Relaxed structures from a DFT study of an adatom of Ge on free-standing monolayer 2H-WS2

They can include metastable forms and reference structures, such as a clean host or a free molecule. Learned potentials proposed many of the starting structures, and made any amorphous part.

A slab (GeS72W36, charge -2, net moment 2 μB), relaxed in r2SCAN+rVV10:
109
Lattice="19.0199 0 0 -9.5099 16.4717 0 0 0 19" pbc="T T F"
S 0.004 1.839 6.785
S 3.171 1.833 6.792
S 6.342 1.832 6.791
S 9.512 1.832 6.791
S 12.682 1.833 6.792
S 15.85 1.839 6.785
S -1.583 4.574 6.797
S 1.587 4.579 6.795
S 4.757 4.577 6.792
S 7.927 4.578 6.793
S 11.097 4.577 6.792
S 14.267 4.579 6.795
S -3.168 7.324 6.793
S 0.002 7.324 6.793
S 3.171 7.324 6.792
S 6.341 7.324 6.79
S 9.512 7.323 6.79
S 12.683 7.324 6.792
S -4.753 10.068 6.794
S -1.583 10.069 6.796
S 1.587 10.068 6.794
S 4.756 10.068 6.796
S 7.927 10.069 6.795
S 11.097 10.068 6.796
S -6.34 12.815 6.795
S -3.168 12.814 6.793
S 0.002 12.814 6.793
S 3.174 12.815 6.795
S 6.337 12.81 6.786
S 9.517 12.81 6.786
S -7.917 15.556 6.786
S -4.752 15.559 6.796
S -1.583 15.558 6.793
S 1.586 15.559 6.796
S 4.751 15.556 6.786
S 7.927 15.557 6.819
W 0.032 0.021 8.346
W 15.821 0.021 8.345
W 4.758 2.745 8.35
W 7.927 2.744 8.35
W 11.097 2.745 8.35
W 6.34 5.497 8.349
W 9.514 5.497 8.349
W 7.927 8.234 8.35
W 7.927 13.692 8.349
W 3.168 0.004 8.351
W 6.346 0.006 8.351
W 9.508 0.006 8.351
W 12.686 0.004 8.351
W 1.585 2.744 8.35
W 14.268 2.744 8.35
W 17.437 2.736 8.352
W -3.165 5.497 8.352
W -0.001 5.497 8.352
W 3.175 5.496 8.35
W 12.679 5.496 8.35
W -4.753 8.236 8.352
W -1.583 8.235 8.352
W 1.587 8.236 8.352
W 4.757 8.232 8.351
W 11.096 8.233 8.351
W -6.335 10.987 8.352
W -3.17 10.987 8.352
W 0.004 10.987 8.352
W 3.169 10.987 8.352
W 6.343 10.989 8.352
W 9.511 10.989 8.352
W -7.928 13.729 8.353
W -4.753 13.724 8.352
W -1.583 13.727 8.352
W 1.587 13.724 8.352
W 4.762 13.729 8.353
S 0.006 1.834 9.915
S 3.173 1.834 9.909
S 6.342 1.833 9.909
S 9.512 1.833 9.909
S 12.681 1.834 9.909
S 15.848 1.834 9.915
S -1.583 4.573 9.907
S 1.588 4.578 9.907
S 4.758 4.577 9.907
S 7.927 4.578 9.906
S 11.096 4.577 9.907
S 14.266 4.578 9.907
S -3.168 7.324 9.911
S 0.002 7.324 9.911
S 3.172 7.323 9.91
S 6.342 7.323 9.909
S 9.512 7.323 9.909
S 12.682 7.323 9.91
S -4.753 10.067 9.91
S -1.583 10.069 9.909
S 1.587 10.067 9.91
S 4.757 10.067 9.907
S 7.927 10.066 9.908
S 11.097 10.067 9.907
S -6.34 12.816 9.911
S -3.168 12.814 9.911
S 0.002 12.814 9.911
S 3.174 12.816 9.911
S 6.34 12.81 9.917
S 9.514 12.81 9.917
S -7.922 15.559 9.915
S -4.753 15.56 9.907
S -1.583 15.559 9.909
S 1.587 15.56 9.907
S 4.756 15.56 9.915
S 7.927 15.557 9.893
Ge 7.927 15.537 12.215

A slab (GeS72W36, charge -2), relaxed in r2SCAN+rVV10:
109
Lattice="19.0199 0 0 -9.5099 16.4717 0 0 0 19" pbc="T T F"
S -0.014 1.828 7.248
S 3.165 1.827 7.198
S 6.36 1.828 7.171
S 9.531 1.833 7.193
S 12.712 1.827 7.244
S 1.586 4.593 7.182
S 4.764 4.592 7.171
S 7.945 4.586 7.189
S 11.113 4.576 7.221
S -3.176 7.303 7.234
S -0.015 7.313 7.204
S 3.167 7.329 7.186
S 6.353 7.337 7.192
S 9.52 7.335 7.221
S 12.68 7.32 7.243
S -4.772 10.069 7.234
S -1.598 10.058 7.21
S 1.575 10.064 7.197
S 4.755 10.074 7.206
S 7.939 10.095 7.244
S -3.183 12.802 7.204
S -0.006 12.803 7.197
S 3.183 12.819 7.232
S -7.933 15.546 7.248
S -4.739 15.548 7.182
S -1.579 15.55 7.186
S 1.593 15.552 7.206
S 15.862 1.777 7.306
S -1.593 4.536 7.26
S 14.283 4.548 7.259
S 11.081 10.094 7.258
S -6.378 12.823 7.26
S 6.357 12.83 7.281
S 9.47 12.848 7.306
S 4.78 15.561 7.281
S 7.931 15.56 7.43
W 6.35 0.001 8.745
W 7.934 2.746 8.745
W 1.579 2.793 8.744
W 4.782 2.76 8.728
W 3.177 5.498 8.745
W 6.345 5.498 8.744
W -6.301 16.443 8.744
W 0.071 0.041 8.841
W 9.507 0 8.756
W 11.096 2.742 8.78
W 14.279 2.727 8.841
W -3.166 5.486 8.812
W 0.019 5.495 8.776
W 9.516 5.493 8.771
W 12.685 5.481 8.8
W -4.75 8.238 8.798
W -1.586 8.232 8.78
W 1.576 8.233 8.758
W 4.754 8.232 8.755
W 7.924 8.237 8.78
W 11.089 8.245 8.799
W -6.341 10.987 8.812
W -3.173 10.982 8.78
W -0.008 10.976 8.764
W 3.155 10.965 8.77
W 6.321 10.965 8.795
W 9.502 11.002 8.841
W -4.742 13.74 8.776
W -1.592 13.719 8.758
W 1.564 13.721 8.77
W 4.749 13.722 8.831
W 3.146 16.462 8.795
W 17.444 2.703 8.856
W 7.883 13.701 8.934
W 11.063 13.753 8.856
W 6.298 16.447 8.934
S 3.197 1.846 10.28
S 6.349 1.835 10.301
S 9.497 1.828 10.323
S 1.612 4.598 10.336
S 4.765 4.58 10.301
S 7.922 4.573 10.316
S 11.085 4.571 10.346
S 0.007 7.322 10.338
S 3.17 7.316 10.316
S 6.332 7.31 10.323
S 9.501 7.314 10.346
S 4.728 10.038 10.338
S -1.582 10.067 10.338
S 1.569 10.054 10.328
S -3.165 12.816 10.338
S -0.018 12.803 10.329
S 3.132 12.789 10.345
S 1.548 15.546 10.339
S -4.722 15.569 10.336
S -1.589 15.558 10.316
S 12.654 1.82 10.37
S 0.039 1.876 10.415
S -1.567 4.589 10.37
S 14.267 4.58 10.379
S -3.161 7.326 10.36
S 12.679 7.32 10.355
S 7.904 10.048 10.37
S -4.745 10.07 10.36
S 11.1 10.066 10.379
S 6.271 12.724 10.417
S -6.32 12.819 10.37
S 4.645 15.539 10.417
S -7.865 15.568 10.413
S 15.851 1.833 10.455
S 9.513 12.81 10.454
S 7.395 15.251 10.87
Ge 9.124 16.255 11.829

A slab (GeS72W36, charge +2), relaxed in HSE06:
109
Lattice="18.9535 0 0 -9.4768 16.4142 0 0 0 19" pbc="T T F"
S 9.477 1.816 7.149
S 7.897 4.552 7.146
S 11.056 4.552 7.146
S 6.319 7.287 7.148
S 9.477 7.288 7.146
S 12.635 7.287 7.148
S 0 1.798 7.244
S 3.158 1.815 7.186
S 6.315 1.817 7.161
S 12.638 1.817 7.161
S 15.796 1.815 7.186
S -1.582 4.535 7.182
S 1.582 4.535 7.182
S 4.739 4.549 7.16
S 14.215 4.549 7.16
S -3.159 7.284 7.155
S 0 7.275 7.162
S 3.159 7.284 7.154
S -4.742 10.025 7.155
S -1.581 10.023 7.153
S 1.582 10.023 7.153
S 4.742 10.025 7.155
S 7.9 10.025 7.161
S 11.054 10.025 7.161
S -6.333 12.765 7.184
S -3.17 12.766 7.164
S 0 12.761 7.153
S 3.17 12.766 7.164
S 6.334 12.765 7.184
S 9.477 12.76 7.187
S -7.912 15.503 7.245
S -4.751 15.505 7.184
S -1.583 15.497 7.156
S 1.583 15.497 7.156
S 4.752 15.505 7.184
S 7.913 15.503 7.245
W 4.751 2.735 8.733
W 7.902 2.732 8.71
W 11.052 2.732 8.71
W 14.203 2.735 8.733
W 0 5.459 8.735
W 3.167 5.468 8.724
W 6.323 5.466 8.71
W 9.477 5.464 8.705
W 12.631 5.466 8.71
W 15.787 5.468 8.724
W -1.581 8.199 8.714
W 1.581 8.199 8.714
W 4.741 8.198 8.711
W 7.898 8.194 8.71
W 11.055 8.194 8.711
W 14.213 8.198 8.711
W -3.16 10.934 8.715
W 0 10.935 8.71
W 3.161 10.934 8.715
W 6.318 10.926 8.725
W 9.477 10.92 8.734
W 12.636 10.926 8.725
W -4.742 13.673 8.737
W -1.579 13.673 8.715
W 1.58 13.673 8.715
W 4.742 13.673 8.737
W -3.151 16.411 8.725
W 0 16.409 8.712
W 3.151 16.411 8.725
W 3.178 0.019 8.765
W 15.776 0.019 8.765
W 1.612 2.731 8.764
W 17.342 2.731 8.764
W 7.911 13.641 8.766
W 11.043 13.641 8.766
W 9.477 16.406 8.811
S 3.202 1.841 10.324
S 6.339 1.823 10.282
S 9.477 1.819 10.27
S 12.614 1.823 10.282
S 15.752 1.841 10.324
S 0 1.907 10.347
S -1.596 4.58 10.298
S 1.597 4.58 10.298
S 4.755 4.567 10.282
S 7.903 4.555 10.268
S 11.051 4.555 10.268
S 14.199 4.567 10.282
S -3.163 7.296 10.275
S 0 7.296 10.278
S 3.164 7.296 10.275
S 6.32 7.286 10.27
S 9.477 7.281 10.268
S 12.633 7.286 10.27
S -4.733 10.014 10.276
S -1.578 10.024 10.271
S 1.578 10.024 10.271
S 4.733 10.014 10.276
S 7.893 10.001 10.283
S 11.061 10.001 10.283
S -6.302 12.73 10.3
S 6.302 12.73 10.3
S 9.477 12.709 10.325
S -3.151 12.754 10.279
S 0 12.757 10.271
S 3.151 12.754 10.279
S -7.819 15.45 10.349
S 7.819 15.45 10.349
S -4.705 15.495 10.299
S -1.569 15.494 10.276
S 1.569 15.494 10.276
S 4.706 15.495 10.299
Ge 9.477 16.408 11.854

A slab (GeS72W36, charge +1, net moment 1 μB), relaxed in HSE06:
109
Lattice="18.9535 0 0 -9.4768 16.4142 0 0 0 19" pbc="T T F"
S -0.019 1.816 6.992
S 3.145 1.819 6.987
S 6.308 1.816 6.992
S 9.462 1.82 6.986
S 12.621 1.821 6.982
S 15.781 1.82 6.986
S -1.595 4.554 6.977
S 1.563 4.556 6.976
S 4.726 4.556 6.977
S 7.884 4.554 6.977
S 11.042 4.554 6.975
S 14.201 4.554 6.974
S -3.172 7.291 6.97
S -0.014 7.294 6.971
S 3.145 7.295 6.971
S 6.303 7.294 6.972
S 9.461 7.291 6.97
S 12.621 7.289 6.969
S -4.751 10.027 6.973
S -1.593 10.031 6.975
S 1.564 10.035 6.975
S 4.725 10.035 6.975
S 7.882 10.031 6.975
S 11.04 10.027 6.973
S -6.332 12.76 6.981
S -3.174 12.768 6.989
S -0.02 12.773 6.987
S 3.144 12.771 6.982
S 6.309 12.773 6.987
S 9.463 12.768 6.989
S -7.914 15.504 7.021
S -4.751 15.505 7.021
S -1.601 15.511 7.001
S 1.563 15.504 6.987
S 4.726 15.504 6.987
S 7.89 15.511 7
W 12.621 0.001 8.544
W 1.561 2.739 8.543
W 4.727 2.739 8.543
W 7.886 2.739 8.546
W 11.043 2.736 8.54
W 14.2 2.736 8.54
W 17.356 2.739 8.546
W -0.016 5.472 8.533
W 3.144 5.473 8.532
W 6.305 5.472 8.533
W 9.464 5.47 8.532
W 12.621 5.469 8.531
W 15.779 5.47 8.532
W -1.594 8.205 8.53
W 1.565 8.207 8.53
W 4.724 8.207 8.53
W 7.883 8.205 8.53
W 11.042 8.2 8.529
W 14.201 8.2 8.529
W -3.173 10.936 8.537
W -0.015 10.942 8.537
W 3.144 10.944 8.535
W 6.304 10.942 8.537
W 9.462 10.936 8.537
W 12.621 10.929 8.535
W 1.565 13.68 8.544
W 4.724 13.68 8.543
W 3.144 0.017 8.559
W 6.313 0.016 8.57
W 9.465 0.001 8.551
W 15.778 0.001 8.551
W 18.929 0.016 8.57
W -4.762 13.653 8.552
W -1.598 13.68 8.552
W 7.887 13.68 8.552
W 11.051 13.652 8.552
S -0.021 1.846 10.114
S 6.31 1.846 10.114
S 9.468 1.83 10.105
S 12.621 1.826 10.1
S 15.774 1.83 10.105
S 3.144 1.853 10.104
S -1.597 4.569 10.095
S 1.564 4.569 10.094
S 4.725 4.57 10.094
S 7.886 4.569 10.096
S 11.043 4.562 10.093
S 14.199 4.562 10.093
S -3.174 7.293 10.089
S -0.014 7.297 10.089
S 3.144 7.297 10.089
S 6.303 7.297 10.09
S 9.463 7.293 10.089
S 12.621 7.291 10.088
S -4.752 10.016 10.092
S -1.592 10.023 10.093
S 1.566 10.028 10.092
S 4.724 10.028 10.092
S 7.881 10.023 10.093
S 11.041 10.016 10.092
S -6.332 12.732 10.109
S -3.17 12.748 10.105
S 9.459 12.748 10.105
S -0.012 12.762 10.102
S 3.145 12.763 10.099
S 6.301 12.762 10.101
S -7.912 15.473 10.124
S -4.753 15.473 10.124
S -1.58 15.502 10.116
S 1.57 15.501 10.105
S 4.719 15.501 10.105
S 7.869 15.502 10.116
Ge -6.333 15.624 12.031

A slab (GeS72W36, charge +1, net moment 1 μB), relaxed in HSE06:
109
Lattice="18.9535 0 0 -9.4768 16.4142 0 0 0 19" pbc="T T F"
S 0.011 1.82 7.019
S 3.162 1.827 6.991
S 6.32 1.823 6.976
S 9.478 1.821 6.967
S 12.637 1.82 6.967
S 15.797 1.823 6.976
S 1.591 4.545 6.999
S -1.571 4.555 6.985
S 4.742 4.556 6.986
S 7.898 4.558 6.972
S 11.057 4.559 6.964
S 14.22 4.56 6.967
S -3.151 7.292 6.971
S 0.011 7.283 6.985
S 3.167 7.288 6.986
S 6.322 7.292 6.98
S 9.478 7.294 6.971
S 12.639 7.295 6.966
S -4.732 10.028 6.968
S -1.569 10.024 6.973
S 1.591 10.024 6.98
S 4.748 10.027 6.985
S 7.901 10.029 6.984
S 11.058 10.028 6.974
S -6.314 12.762 6.974
S -3.152 12.763 6.969
S 0.01 12.761 6.973
S 3.174 12.763 6.984
S 6.336 12.765 6.998
S 9.475 12.763 6.99
S -7.894 15.501 6.986
S -4.734 15.502 6.975
S -1.574 15.499 6.969
S 1.586 15.497 6.971
S 4.747 15.498 6.985
S 7.906 15.495 7.018
W 12.636 -0.001 8.533
W 15.784 0.017 8.548
W 4.75 2.733 8.546
W 7.904 2.733 8.53
W 11.057 2.735 8.524
W 14.21 2.739 8.529
W 17.354 2.737 8.547
W -3.158 5.472 8.533
W 6.325 5.468 8.538
W 9.481 5.469 8.527
W 12.637 5.471 8.524
W -4.734 8.204 8.526
W -1.573 8.202 8.534
W 1.587 8.202 8.542
W 4.746 8.202 8.543
W 7.904 8.202 8.537
W 11.061 8.202 8.528
W -6.311 10.936 8.53
W -3.152 10.938 8.528
W 0.008 10.938 8.533
W 3.167 10.938 8.542
W 6.325 10.936 8.549
W 9.485 10.933 8.543
W -7.889 13.669 8.541
W -4.73 13.673 8.53
W -1.572 13.674 8.528
W 1.587 13.675 8.534
W 4.749 13.677 8.549
W -6.306 16.411 8.542
W -3.15 16.411 8.531
W 0.005 16.412 8.527
W 1.605 2.733 8.569
W 0.007 5.463 8.55
W 3.168 5.469 8.55
W 7.913 13.659 8.568
W -9.455 16.401 8.558
S -0.02 1.834 10.12
S 3.189 1.814 10.114
S 6.335 1.818 10.094
S 9.483 1.821 10.085
S 12.629 1.827 10.087
S 15.771 1.838 10.103
S -1.588 4.568 10.102
S 1.593 4.568 10.115
S 4.754 4.558 10.104
S 7.908 4.555 10.091
S 11.06 4.557 10.083
S 14.209 4.564 10.087
S -3.158 7.296 10.089
S 0.003 7.295 10.099
S 3.167 7.296 10.104
S 6.328 7.29 10.099
S 9.486 7.288 10.09
S 12.641 7.291 10.085
S -4.73 10.025 10.086
S -1.575 10.028 10.09
S 1.583 10.029 10.097
S 4.742 10.023 10.103
S 7.907 10.019 10.103
S 11.07 10.019 10.092
S 9.5 12.744 10.111
S -6.303 12.755 10.092
S -3.15 12.761 10.087
S 0.005 12.764 10.09
S 3.161 12.764 10.099
S 6.317 12.751 10.114
S -7.865 15.482 10.103
S -4.722 15.494 10.093
S -1.571 15.498 10.087
S 1.579 15.501 10.089
S 4.727 15.505 10.101
S 7.879 15.515 10.122
Ge 18.255 0.414 12.036

A slab (GeS72W36, net moment 2 μB), relaxed in HSE06:
109
Lattice="18.9535 0 0 -9.4768 16.4142 0 0 0 19" pbc="T T F"
S -0.016 1.83 6.765
S 3.146 1.83 6.764
S 6.303 1.824 6.771
S 9.462 1.824 6.77
S 12.621 1.824 6.77
S 15.781 1.824 6.771
S -1.594 4.562 6.771
S 1.565 4.559 6.773
S 4.724 4.562 6.771
S 7.883 4.56 6.77
S 11.042 4.56 6.77
S 14.201 4.56 6.77
S -3.173 7.296 6.772
S -0.014 7.296 6.772
S 3.144 7.296 6.772
S 6.303 7.296 6.772
S 9.462 7.296 6.77
S 12.622 7.296 6.77
S -4.751 10.031 6.771
S -1.594 10.032 6.772
S 1.565 10.032 6.773
S 4.724 10.032 6.772
S 7.882 10.031 6.771
S 11.042 10.032 6.771
S -6.328 12.763 6.764
S -3.174 12.768 6.773
S -0.014 12.767 6.772
S 3.145 12.767 6.772
S 6.304 12.768 6.773
S 9.458 12.763 6.765
S -7.912 15.503 6.782
S -4.747 15.502 6.764
S -1.592 15.502 6.771
S 1.565 15.502 6.772
S 4.723 15.502 6.771
S 7.877 15.502 6.765
W 3.162 0.01 8.321
W 6.304 -0.001 8.328
W 9.463 0.001 8.329
W 12.621 0.001 8.329
W 15.779 -0.001 8.328
W 18.923 0.011 8.322
W 1.565 2.732 8.328
W 4.723 2.738 8.328
W 7.883 2.737 8.328
W 11.042 2.736 8.328
W 14.2 2.737 8.328
W 17.361 2.738 8.328
W -0.015 5.472 8.33
W 3.145 5.472 8.33
W 6.304 5.472 8.329
W 9.462 5.472 8.328
W 12.621 5.472 8.328
W 15.78 5.472 8.329
W -1.594 8.208 8.33
W 1.565 8.208 8.331
W 4.724 8.208 8.331
W 7.883 8.207 8.329
W 11.042 8.207 8.328
W 14.201 8.207 8.329
W -3.174 10.943 8.33
W -0.015 10.944 8.331
W 3.145 10.944 8.331
W 6.304 10.943 8.33
W 9.46 10.944 8.328
W 12.623 10.944 8.328
W -4.757 13.682 8.328
W -1.594 13.68 8.33
W 1.565 13.679 8.33
W 4.724 13.68 8.33
W 7.887 13.681 8.329
W 11.042 13.66 8.321
S -0.016 1.824 9.889
S 3.146 1.823 9.889
S 6.304 1.825 9.886
S 9.462 1.825 9.887
S 12.621 1.825 9.887
S 15.78 1.825 9.886
S -1.595 4.56 9.888
S 1.565 4.557 9.887
S 4.725 4.56 9.888
S 7.883 4.56 9.887
S 11.042 4.56 9.886
S 14.2 4.56 9.887
S -3.174 7.296 9.888
S -0.015 7.295 9.889
S 3.145 7.295 9.889
S 6.304 7.296 9.888
S 9.463 7.296 9.887
S 12.621 7.296 9.887
S -4.753 10.031 9.888
S -1.594 10.032 9.889
S 1.565 10.032 9.889
S 4.724 10.032 9.889
S 7.883 10.031 9.888
S 11.042 10.031 9.886
S -6.334 12.766 9.889
S -3.176 12.769 9.887
S -0.015 12.768 9.889
S 3.145 12.768 9.889
S 6.306 12.769 9.887
S 9.465 12.766 9.889
S -7.911 15.503 9.877
S -4.753 15.505 9.889
S -1.593 15.504 9.888
S 1.565 15.504 9.888
S 4.723 15.503 9.888
S 7.883 15.505 9.889
Ge -7.908 15.504 12.236

A slab (GeS72W36, charge +2), relaxed in rev-vdW-DF2:
109
Lattice="19.0394 0 0 -9.5197 16.4886 0 0 0 19" pbc="T T F"
S 6.343 1.835 7.136
S 9.519 1.834 7.123
S 12.695 1.835 7.135
S 4.76 4.577 7.136
S 7.933 4.581 7.12
S 11.105 4.581 7.12
S 14.278 4.577 7.136
S -3.175 7.324 7.13
S -0.001 7.315 7.139
S 3.173 7.324 7.13
S 6.347 7.328 7.123
S 9.519 7.329 7.121
S 12.691 7.328 7.123
S -4.765 10.078 7.131
S -1.59 10.076 7.128
S 1.588 10.076 7.128
S 4.764 10.078 7.13
S 7.936 10.078 7.136
S 11.102 10.078 7.136
S -3.186 12.832 7.139
S -0.001 12.827 7.128
S 3.185 12.832 7.139
S -1.591 15.576 7.131
S 1.589 15.576 7.13
S 0 1.815 7.22
S 3.172 1.832 7.16
S 15.866 1.832 7.159
S -1.59 4.564 7.158
S 1.589 4.564 7.158
S -6.363 12.831 7.159
S 6.362 12.831 7.159
S 9.519 12.826 7.16
S -7.949 15.582 7.22
S -4.773 15.584 7.159
S 4.772 15.584 7.158
S 7.948 15.582 7.22
W 6.354 0.006 8.718
W 9.519 0.004 8.704
W 12.684 0.006 8.717
W 4.773 2.756 8.727
W 7.937 2.753 8.703
W 11.101 2.753 8.702
W 14.265 2.756 8.727
W 0 5.491 8.729
W 3.182 5.501 8.717
W 6.352 5.498 8.703
W 9.519 5.497 8.697
W 12.686 5.498 8.702
W 15.856 5.501 8.717
W -1.589 8.243 8.707
W 1.588 8.243 8.707
W 4.762 8.243 8.704
W 7.934 8.239 8.703
W 11.104 8.239 8.703
W 14.276 8.243 8.704
W -3.176 10.992 8.707
W -0.001 10.993 8.703
W 3.175 10.992 8.707
W 6.347 10.983 8.718
W 9.519 10.977 8.727
W 12.691 10.983 8.718
W -4.766 13.744 8.729
W -1.588 13.743 8.707
W 1.586 13.743 8.707
W 4.764 13.744 8.729
W -0.001 0.001 8.806
W 3.192 0.029 8.757
W 15.846 0.029 8.756
W 1.621 2.752 8.757
W 17.418 2.752 8.757
W 7.947 13.71 8.757
W 11.091 13.71 8.757
S 6.368 1.84 10.293
S 9.519 1.836 10.28
S 12.67 1.84 10.292
S 3.216 1.857 10.336
S 15.822 1.857 10.335
S -1.605 4.608 10.309
S 1.604 4.608 10.309
S 4.777 4.596 10.293
S 7.939 4.584 10.278
S 11.099 4.584 10.278
S 14.261 4.596 10.292
S -3.179 7.337 10.285
S -0.001 7.337 10.288
S 3.178 7.338 10.285
S 6.349 7.327 10.28
S 9.519 7.321 10.278
S 12.689 7.327 10.28
S -4.756 10.068 10.286
S -1.586 10.077 10.28
S 1.585 10.077 10.28
S 4.754 10.068 10.285
S 7.928 10.054 10.293
S 11.11 10.053 10.293
S -6.332 12.795 10.309
S -3.167 12.821 10.288
S -0.001 12.823 10.28
S 3.165 12.821 10.288
S 6.331 12.796 10.309
S 9.519 12.775 10.336
S -4.727 15.575 10.309
S -1.577 15.573 10.286
S 1.576 15.573 10.285
S 4.726 15.575 10.309
S 0 1.93 10.352
S -7.85 15.525 10.352
S 7.848 15.525 10.352
Ge -0.001 0.003 11.88

A slab (GeS72W36, charge +1, net moment 1 μB), relaxed in rev-vdW-DF2:
109
Lattice="19.0394 0 0 -9.5197 16.4886 0 0 0 19" pbc="T T F"
S 0 1.827 6.981
S 3.178 1.827 6.983
S 6.346 1.83 6.979
S 9.52 1.831 6.975
S 12.693 1.83 6.979
S 15.862 1.827 6.983
S -1.589 4.577 6.972
S 1.589 4.577 6.972
S 4.761 4.576 6.971
S 7.933 4.576 6.968
S 11.106 4.576 6.968
S 14.278 4.576 6.971
S -3.173 7.327 6.967
S 0 7.328 6.967
S 3.173 7.327 6.967
S 6.346 7.325 6.965
S 9.52 7.323 6.964
S 12.694 7.325 6.965
S -4.759 10.077 6.97
S -1.587 10.08 6.97
S 1.587 10.08 6.97
S 4.759 10.077 6.97
S 7.932 10.072 6.968
S 11.108 10.072 6.968
S -6.347 12.825 6.981
S -3.179 12.831 6.981
S 0 12.829 6.976
S 3.179 12.831 6.981
S 6.347 12.825 6.981
S 9.52 12.817 6.971
S -7.932 15.575 7.013
S -4.766 15.581 6.992
S -1.589 15.575 6.98
S 1.588 15.575 6.98
S 4.766 15.581 6.992
S 7.932 15.575 7.013
W 0 5.497 8.544
W 3.176 5.497 8.545
W 6.349 5.495 8.544
W 9.52 5.494 8.543
W 12.691 5.495 8.544
W 15.864 5.497 8.545
W -1.587 8.245 8.543
W 1.587 8.245 8.543
W 4.761 8.242 8.543
W 7.933 8.238 8.541
W 11.106 8.238 8.541
W 14.279 8.242 8.543
W -3.175 10.992 8.549
W 0 10.993 8.547
W 3.175 10.992 8.549
W 6.347 10.985 8.549
W 9.52 10.979 8.547
W 12.693 10.985 8.549
W 0 0.019 8.571
W 3.185 0.018 8.577
W 6.35 0.003 8.561
W 9.52 0.002 8.554
W 12.69 0.003 8.561
W 15.854 0.018 8.577
W 7.935 2.749 8.55
W 11.105 2.749 8.55
W 1.591 2.75 8.554
W 4.764 2.752 8.557
W 14.275 2.752 8.557
W 17.449 2.75 8.554
W -4.764 13.744 8.563
W -1.587 13.742 8.555
W 1.587 13.742 8.555
W 4.765 13.744 8.563
W 7.944 13.712 8.56
W 11.095 13.712 8.56
S 6.353 1.839 10.133
S 9.52 1.836 10.128
S 12.686 1.839 10.133
S 0 1.862 10.134
S 3.182 1.853 10.143
S 15.858 1.853 10.143
S -1.589 4.589 10.123
S 1.589 4.589 10.123
S 4.764 4.589 10.124
S 7.935 4.583 10.122
S 11.105 4.583 10.122
S 14.276 4.589 10.124
S -3.174 7.33 10.119
S 0 7.33 10.118
S 3.174 7.33 10.119
S 6.347 7.326 10.118
S 9.52 7.324 10.118
S 12.692 7.326 10.118
S -4.759 10.069 10.122
S -1.586 10.074 10.121
S 1.586 10.074 10.121
S 4.759 10.069 10.122
S 7.932 10.062 10.122
S 11.107 10.062 10.122
S -6.345 12.807 10.133
S -3.172 12.821 10.13
S 0 12.822 10.128
S 3.172 12.821 10.13
S 6.345 12.807 10.133
S 9.52 12.794 10.139
S -7.925 15.541 10.147
S 7.924 15.541 10.147
S -4.746 15.574 10.143
S -1.582 15.573 10.133
S 1.582 15.573 10.133
S 4.745 15.574 10.143
Ge 9.517 15.741 12.036

A slab (GeS72W36, net moment 2 μB), relaxed in rev-vdW-DF2:
109
Lattice="19.0394 0 0 -9.5197 16.4886 0 0 0 19" pbc="T T F"
S -0.002 1.841 6.755
S 3.175 1.841 6.755
S 6.346 1.832 6.766
S 9.52 1.832 6.766
S 12.692 1.832 6.766
S 15.866 1.832 6.766
S -1.587 4.582 6.766
S 1.586 4.58 6.768
S 4.76 4.582 6.766
S 7.933 4.581 6.766
S 11.106 4.58 6.766
S 14.279 4.581 6.766
S -3.173 7.328 6.768
S 0 7.328 6.768
S 3.173 7.329 6.768
S 6.346 7.329 6.768
S 9.519 7.328 6.766
S 12.693 7.328 6.766
S -4.758 10.075 6.766
S -1.586 10.076 6.768
S 1.587 10.076 6.769
S 4.759 10.077 6.768
S 7.931 10.075 6.766
S 11.106 10.077 6.766
S -6.34 12.819 6.754
S -3.173 12.825 6.768
S 0 12.824 6.768
S 3.173 12.824 6.768
S 6.346 12.825 6.768
S 9.513 12.819 6.754
S -7.933 15.573 6.771
S -4.752 15.57 6.755
S -1.585 15.572 6.766
S 1.587 15.572 6.768
S 4.758 15.572 6.766
S 7.925 15.571 6.755
W 3.194 0.012 8.326
W 9.519 0.001 8.342
W 12.693 0.001 8.342
W 19.019 0.012 8.326
W -1.585 2.75 8.34
W 1.586 2.741 8.339
W 4.758 2.75 8.339
W 7.933 2.748 8.341
W 11.106 2.748 8.341
W 14.279 2.748 8.341
W -3.174 5.496 8.342
W -0.001 5.496 8.343
W 3.174 5.496 8.343
W 6.347 5.496 8.342
W 9.52 5.496 8.341
W 12.693 5.496 8.341
W -4.76 8.244 8.342
W -1.587 8.244 8.343
W 1.587 8.244 8.344
W 4.76 8.244 8.343
W 7.934 8.244 8.342
W 11.106 8.244 8.34
W -6.344 10.994 8.339
W -3.174 10.992 8.342
W 0 10.993 8.344
W 3.174 10.993 8.344
W 6.347 10.992 8.342
W 9.517 10.994 8.339
W -4.766 13.744 8.338
W -1.586 13.741 8.342
W 1.587 13.74 8.343
W 4.759 13.742 8.343
W 7.939 13.744 8.338
W 11.106 13.717 8.326
W -3.173 16.486 8.339
W 6.346 16.486 8.34
S -0.001 1.828 9.917
S 3.174 1.828 9.917
S 6.346 1.832 9.915
S 9.519 1.833 9.917
S 12.693 1.833 9.917
S 15.867 1.832 9.915
S -1.587 4.579 9.917
S 1.587 4.575 9.915
S 4.76 4.58 9.917
S 7.934 4.58 9.916
S 11.106 4.58 9.916
S 14.279 4.58 9.917
S -3.174 7.328 9.917
S 0 7.327 9.918
S 3.173 7.327 9.918
S 6.347 7.328 9.917
S 9.52 7.328 9.916
S 12.692 7.328 9.916
S -4.761 10.076 9.917
S -1.588 10.077 9.918
S 1.587 10.076 9.918
S 4.761 10.077 9.918
S 7.934 10.077 9.917
S 11.106 10.077 9.914
S -6.35 12.826 9.917
S -3.178 12.827 9.915
S -0.001 12.825 9.918
S 3.174 12.825 9.919
S 6.351 12.827 9.915
S 9.524 12.826 9.917
S -7.933 15.572 9.894
S -4.763 15.575 9.917
S -1.587 15.573 9.917
S 1.586 15.574 9.917
S 4.76 15.573 9.917
S 7.936 15.575 9.917
Ge -7.935 15.571 12.246
